Relaxed surfaces of ZrIrSi (Pnma)

Miller indices refer to the conventional cell with roughly a = 6.6 Å, b = 4.0 Å, c = 7.4 Å. A slab's termination, or an adsorbate's site, needn't be the most stable one. Unless it was free, the lattice is the bulk crystal's, which may come from another functional.

A (010) slab (12 Ir, 12 Si and 12 Zr atoms), relaxed in RPBE:
36
Lattice="6.6141 0 0 0 7.4715 0 0 0 24.9877" pbc="T T F"
Si 5.305 4.864 7.305
Si 1.998 6.343 7.305
Ir 0.965 4.215 7.576
Ir 4.272 6.992 7.576
Zr 0.165 1.252 7.692
Zr 3.472 2.483 7.692
Ir 2.205 0.543 9.384
Ir 5.512 3.193 9.384
Si 4.746 0.78 9.523
Si 1.439 2.956 9.523
Zr 3.256 5.152 9.553
Zr 6.563 6.055 9.553
Zr 0.108 1.362 11.476
Zr 3.415 2.374 11.476
Ir 0.99 4.241 11.525
Si 5.141 4.595 11.484
Si 1.834 6.612 11.484
Ir 4.297 6.967 11.525
Ir 2.317 0.505 13.463
Si 4.78 0.859 13.503
Si 1.473 2.876 13.503
Ir 5.624 3.231 13.463
Zr 3.199 5.097 13.511
Zr 6.506 6.11 13.511
Zr 0.051 1.416 15.434
Zr 3.359 2.32 15.434
Si 5.175 4.516 15.465
Si 1.868 6.692 15.465
Ir 1.102 4.278 15.604
Ir 4.409 6.929 15.604
Zr 3.142 4.988 17.295
Zr 6.449 6.219 17.295
Ir 2.342 0.48 17.412
Ir 5.649 3.256 17.412
Si 4.616 1.129 17.683
Si 1.309 2.607 17.683

A (010) slab with H added as an adsorbate (1 H, 12 Ir, 12 Si and 12 Zr atoms), relaxed in RPBE with the first 18 atoms held:
37
Lattice="6.6141 0 0 0 7.4715 0 0 0 24.9877" pbc="T T F"
Si 5.305 4.864 6.055
Si 1.998 6.343 6.055
Ir 0.965 4.215 6.326
Ir 4.272 6.992 6.326
Zr 0.165 1.252 6.442
Zr 3.472 2.483 6.442
Ir 2.205 0.543 8.134
Ir 5.512 3.193 8.134
Si 4.746 0.78 8.273
Si 1.439 2.956 8.273
Zr 3.256 5.152 8.303
Zr 6.563 6.055 8.303
Zr 0.108 1.362 10.226
Zr 3.415 2.374 10.226
Si 5.141 4.595 10.234
Si 1.834 6.612 10.234
Ir 0.99 4.241 10.275
Ir 4.297 6.967 10.275
Ir 2.321 0.51 12.206
Ir 5.62 3.237 12.205
Si 4.779 0.856 12.252
Si 1.466 2.882 12.254
Zr 3.192 5.103 12.261
Zr 6.504 6.112 12.265
Zr 0.05 1.392 14.155
Zr 3.363 2.342 14.169
Si 5.19 4.517 14.195
Si 1.854 6.684 14.207
Ir 1.107 4.246 14.391
Ir 4.408 6.921 14.384
Zr 3.174 5.02 16.02
Ir 2.352 0.488 16.144
Zr 6.465 6.229 16.065
Ir 5.651 3.356 16.222
Si 4.636 1.192 16.37
Si 1.253 2.55 16.396
H 5.088 4.593 17.316

A (010) slab with H added as an adsorbate (1 H, 12 Ir, 12 Si and 12 Zr atoms), relaxed in RPBE with the first 18 atoms held:
37
Lattice="6.6141 0 0 0 7.4715 0 0 0 24.9877" pbc="T T F"
Si 5.305 4.864 6.055
Si 1.998 6.343 6.055
Ir 0.965 4.215 6.326
Ir 4.272 6.992 6.326
Zr 0.165 1.252 6.442
Zr 3.472 2.483 6.442
Ir 2.205 0.543 8.134
Ir 5.512 3.193 8.134
Si 4.746 0.78 8.273
Si 1.439 2.956 8.273
Zr 3.256 5.152 8.303
Zr 6.563 6.055 8.303
Zr 0.108 1.362 10.226
Zr 3.415 2.374 10.226
Si 5.141 4.595 10.234
Si 1.834 6.612 10.234
Ir 0.99 4.241 10.275
Ir 4.297 6.967 10.275
Ir 2.321 0.511 12.209
Ir 5.621 3.243 12.219
Si 4.782 0.865 12.251
Si 1.466 2.875 12.255
Zr 3.188 5.1 12.256
Zr 6.501 6.118 12.264
Zr 0.056 1.397 14.176
Zr 3.365 2.324 14.188
Si 5.18 4.527 14.207
Si 1.847 6.68 14.211
Ir 4.378 6.907 14.332
Ir 1.085 4.245 14.358
Zr 3.155 5.002 16.027
Ir 2.37 0.51 16.137
Zr 6.455 6.271 16.056
Ir 5.651 3.388 16.239
Si 4.693 1.134 16.352
Si 1.271 2.597 16.407
H 4.682 4.063 17.455
